Relaxed surfaces of BaSrCa2Si2 (Pmn21)

Miller indices refer to the conventional cell with roughly a = 5.0 Å, b = 8.3 Å, c = 9.1 Å. A slab's termination, or an adsorbate's site, needn't be the most stable one. Unless it was free, the lattice is the bulk crystal's, which may come from another functional.

A (001) slab (4 Ba, 8 Ca, 8 Si and 4 Sr atoms), relaxed in r2SCAN with the first 12 atoms held:
24
Lattice="5.0016 0 0 0 8.3267 0 0 0 32.7767" pbc="T T F"
Sr 0 2.301 12.468
Si 2.501 8.162 13.15
Ca 2.501 5.066 13.44
Ca 0 7.477 14.805
Si 0 4.412 15.084
Ba 2.501 1.912 15.741
Sr 2.501 6.026 17.036
Si 0 0.165 17.718
Ca 0 3.261 18.008
Ca 2.501 0.849 19.373
Si 2.501 3.915 19.652
Ba 0 6.415 20.309
Sr 2.501 6.591 7.986
Si 0 0.053 8.766
Ca 0 3.032 8.771
Ca 2.501 0.924 10.239
Si 2.501 3.968 10.377
Ba 0 6.341 11.208
Sr 0 2.221 21.634
Si 2.501 8.242 22.441
Ca 2.501 5.094 22.549
Si 0 4.283 23.977
Ca 0 7.265 23.971
Ba 2.501 2.455 25.01

A (120) slab (8 Ba, 16 Ca, 16 Si and 8 Sr atoms), relaxed in r2SCAN:
48
Lattice="9.1358 0 0 0 13.0154 0 0 0 27.3819" pbc="T T F"
Ba 6.098 8.924 8.043
Si 5.615 12.306 8.296
Sr 7.46 2.402 8.359
Si 8.066 5.721 8.358
Ca 5.269 5.352 8.813
Ca 8.432 11.849 8.775
Ca 3.769 1.431 8.862
Ca 0.746 7.946 8.915
Ba 1.602 4.464 9.577
Sr 3.034 11.013 9.746
Si 0.94 1.058 9.936
Si 3.607 7.641 9.882
Si 8.319 9.682 10.9
Si 5.365 3.212 10.963
Sr 7.528 6.257 11.453
Ba 6.207 12.793 11.488
Ca 5.364 9.098 11.899
Ca 8.408 2.588 11.971
Ca 3.891 5.628 12.192
Ca 0.652 12.077 12.217
Sr 2.867 1.899 12.6
Ba 1.61 8.383 12.739
Si 3.583 11.381 13.04
Si 1.01 4.836 13.102
Si 8.151 0.591 14.342
Si 5.578 7.135 14.28
Ba 6.178 3.588 14.643
Sr 7.435 10.072 14.782
Ca 8.459 6.344 15.19
Ca 5.22 12.91 15.165
Ca 3.84 9.383 15.411
Ca 0.796 2.874 15.483
Sr 2.96 5.714 15.929
Ba 1.639 12.194 15.894
Si 0.798 8.759 16.419
Si 3.751 2.289 16.482
Si 5.508 10.913 17.446
Si 8.175 4.331 17.5
Sr 7.602 0.958 17.635
Ba 6.17 7.508 17.805
Ca 5.314 4.025 18.467
Ca 8.337 10.54 18.52
Ca 3.864 0.123 18.607
Ca 0.701 6.619 18.569
Si 3.498 6.251 19.024
Sr 2.893 9.57 19.023
Si 1.047 12.681 19.086
Ba 1.53 3.047 19.339

A (010) slab (4 Ba, 8 Ca, 8 Si and 4 Sr atoms), relaxed in r2SCAN with the first 10 atoms held:
24
Lattice="5.0016 0 0 0 9.1358 0 0 0 32.0643" pbc="T T F"
Ca 0 8.453 13.076
Si 2.501 0.972 13.761
Si 0 5.54 14.091
Ca 2.501 3.885 14.775
Ba 2.501 7.517 15.838
Sr 0 1.654 16.227
Ca 0 5.25 17.187
Si 2.501 3.606 17.84
Si 0 8.174 18.338
Ca 2.501 0.682 18.992
Sr 0 1.758 8.225
Ca 0 5.515 8.772
Si 2.501 3.569 9.374
Si 0 8.188 10.09
Ca 2.501 0.557 10.625
Sr 2.501 6.209 11.553
Ba 0 2.94 12.03
Sr 2.501 6.263 19.953
Ba 0 2.985 20.397
Ca 0 8.557 21.433
Si 2.501 0.929 21.981
Si 0 5.602 22.595
Ca 2.501 3.651 23.184
Ba 2.501 7.454 24.004

A (011) slab (4 Ba, 8 Ca, 8 Si and 4 Sr atoms), relaxed in r2SCAN with the first 11 atoms held:
24
Lattice="5.0016 0 0 0 12.3611 0 0 0 26.191" pbc="T T F"
Si 2.501 6.217 10.774
Ca 0 4.533 11.383
Sr 2.501 1.906 11.813
Si 2.501 10.911 12.015
Sr 0 8.382 12.137
Si 0 3.063 14.095
Ba 2.501 5.701 14.054
Ba 0 12.11 14.305
Ca 2.501 9.525 14.836
Si 0 7.87 15.459
Ca 2.501 2.301 15.715
Ba 2.501 12.134 7.659
Ba 0 6.743 8.195
Si 0 9.868 8.263
Ca 2.501 3.686 8.78
Si 0 2.225 9.344
Ca 2.501 9.101 9.628
Ca 0 11.741 10.491
Ca 0 4.899 16.569
Si 2.501 11.843 16.971
Ca 0 10.378 17.501
Sr 2.501 7.26 17.767
Si 2.501 4.157 17.916
Sr 0 1.917 18.399

A (012) slab (6 Ba, 12 Ca, 12 Si and 6 Sr atoms), relaxed in r2SCAN with the first 12 atoms held:
36
Lattice="5.0016 0 0 0 18.9947 0 0 0 27.3436" pbc="T T F"
Ca 2.501 5.52 11.941
Ca 0 8.29 11.905
Sr 2.501 11.182 12.382
Ca 2.501 0.375 12.773
Ba 2.501 15.498 13.273
Si 2.501 8.073 13.66
Si 0 18.006 13.9
Si 2.501 3.229 14.007
Si 0 13.016 14.166
Sr 0 5.719 14.595
Ca 0 1.833 15.129
Ba 0 9.949 15.439
Ca 0 0.791 7.89
Ca 2.501 16.913 7.973
Sr 2.501 4.048 8.633
Ca 2.501 12.27 8.804
Ba 2.501 8.347 9.114
Si 2.501 0.685 9.501
Si 0 10.696 9.88
Si 0 5.655 10.025
Si 2.501 14.973 10.111
Sr 0 17.303 10.649
Ca 0 13.541 11.031
Ba 0 2.621 11.522
Ca 2.501 12.852 15.952
Ca 0 15.625 15.97
Sr 2.501 18.498 16.494
Ca 2.501 7.536 16.843
Si 0 6.221 17.671
Si 2.501 15.374 17.758
Ba 2.501 3.655 17.896
Si 0 0.974 17.954
Si 2.501 10.511 18.007
Sr 0 12.777 18.589
Ca 0 8.9 19.058
Ba 0 17.087 19.45

A (021) slab (6 Ba, 12 Ca, 12 Si and 6 Sr atoms), relaxed in r2SCAN with the first 12 atoms held:
36
Lattice="5.0016 0 0 0 20.0795 0 0 0 26.137" pbc="T T F"
Ca 2.501 6.174 11.689
Si 0 4.407 11.775
Ca 0 1.269 11.94
Ba 0 8.797 11.976
Sr 0 17.679 12.558
Si 0 12.016 12.791
Si 2.501 0.045 13.217
Ba 2.501 14.539 13.561
Sr 2.501 3.301 14.053
Ca 2.501 10.794 14.1
Ca 0 5.933 14.449
Si 2.501 7.722 14.385
Ca 2.501 13.855 7.741
Ca 0 9.652 7.907
Si 0 12.489 8.266
Ba 0 17.162 8.296
Sr 0 6.137 9.009
Si 0 0.148 9.258
Si 2.501 8.167 9.293
Ba 2.501 2.419 9.372
Sr 2.501 11.445 10.269
Ca 2.501 19.072 10.348
Si 2.501 15.99 10.379
Ca 0 14.174 10.621
Ca 2.501 17.991 15.503
Ca 0 13.064 15.747
Si 0 16.174 15.744
Ba 0 0.632 15.778
Sr 0 9.73 16.469
Si 0 3.895 16.741
Si 2.501 11.901 16.78
Ba 2.501 6.065 17.293
Sr 2.501 14.978 17.604
Si 2.501 19.591 17.92
Ca 2.501 2.376 18.126
Ca 0 18.21 18.385
